Relaxed crystal structures

GaS (P63/mmc), relaxed in vdW-DF3-opt2:
{"group": "P6_3/mmc", "cell": {"a": 3.603, "c": 15.48}, "sites": [["Ga", "4f", "1/3", "2/3", 0.1707], ["S", "4f", "1/3", "2/3", 0.6002]]}

InGa2Te3 (C2/m), relaxed in vdW-DF3-opt2:
{"group": "C2/m", "cell": {"a": 17.589, "b": 4.194, "c": 10.724, "beta": 103.88}, "sites": [["In", "4i", 0.1384, 0, 0.4244], ["Ga", "4i", 0.245, 0, 0.2905], ["Ga", "4i", 0.4381, 0, 0.9164], ["Te", "4i", 0.1544, 0, 0.0498], ["Te", "4i", 0.1559, 0, 0.6953], ["Te", "4i", 0.4687, 0, 0.6796]]}

Ga2AlTe3 (C2/m), relaxed in vdW-DF3-opt2:
{"group": "C2/m", "cell": {"a": 17.504, "b": 4.123, "c": 10.552, "beta": 104.84}, "sites": [["Ga", "4i", 0.0628, 0, 0.0852], ["Ga", "4i", 0.358, 0, 0.5837], ["Al", "4i", 0.255, 0, 0.7071], ["Te", "4i", 0.041, 0, 0.3294], ["Te", "4i", 0.3453, 0, 0.3228], ["Te", "4i", 0.3439, 0, 0.9527]]}

GaTe (C2/m), relaxed in vdW-DF3-opt2:
{"group": "C2/m", "cell": {"a": 17.325, "b": 4.127, "c": 10.472, "beta": 103.35}, "sites": [["Ga", "4i", 0.0634, 0, 0.0821], ["Ga", "4i", 0.2587, 0, 0.7008], ["Ga", "4i", 0.3641, 0, 0.5806], ["Te", "4i", 0.0378, 0, 0.3291], ["Te", "4i", 0.3434, 0, 0.3195], ["Te", "4i", 0.3418, 0, 0.9517]]}

GaSe (R3m), relaxed in vdW-DF3-opt2:
{"group": "R3m", "cell": {"a": 3.79, "c": 23.881}, "sites": [["Ga", "3a", 0, 0, 0], ["Ga", "3a", 0, 0, 0.1027], ["Se", "3a", 0, 0, 0.2839], ["Se", "3a", 0, 0, 0.4855]]}

InGaSeS (P-3m1), relaxed in vdW-DF3-opt2:
{"group": "P-3m1", "cell": {"a": 3.832, "c": 16.162}, "sites": [["In", "2d", "1/3", "2/3", 0.1668], ["Ga", "2d", "1/3", "2/3", 0.3297], ["Se", "2d", "1/3", "2/3", 0.5979], ["S", "2d", "1/3", "2/3", 0.9084]]}

Ga2SeS (P-3m1), relaxed in vdW-DF3-opt2:
{"group": "P-3m1", "cell": {"a": 3.695, "c": 15.743}, "sites": [["Ga", "2d", "1/3", "2/3", 0.1643], ["Ga", "2d", "1/3", "2/3", 0.3201], ["Se", "2d", "1/3", "2/3", 0.6022], ["S", "2d", "1/3", "2/3", 0.9023]]}

InS (P63/mmc), relaxed in vdW-DF3-opt2:
{"group": "P6_3/mmc", "cell": {"a": 3.885, "c": 16.222}, "sites": [["In", "4f", "1/3", "2/3", 0.1637], ["S", "4f", "1/3", "2/3", 0.5905]]}
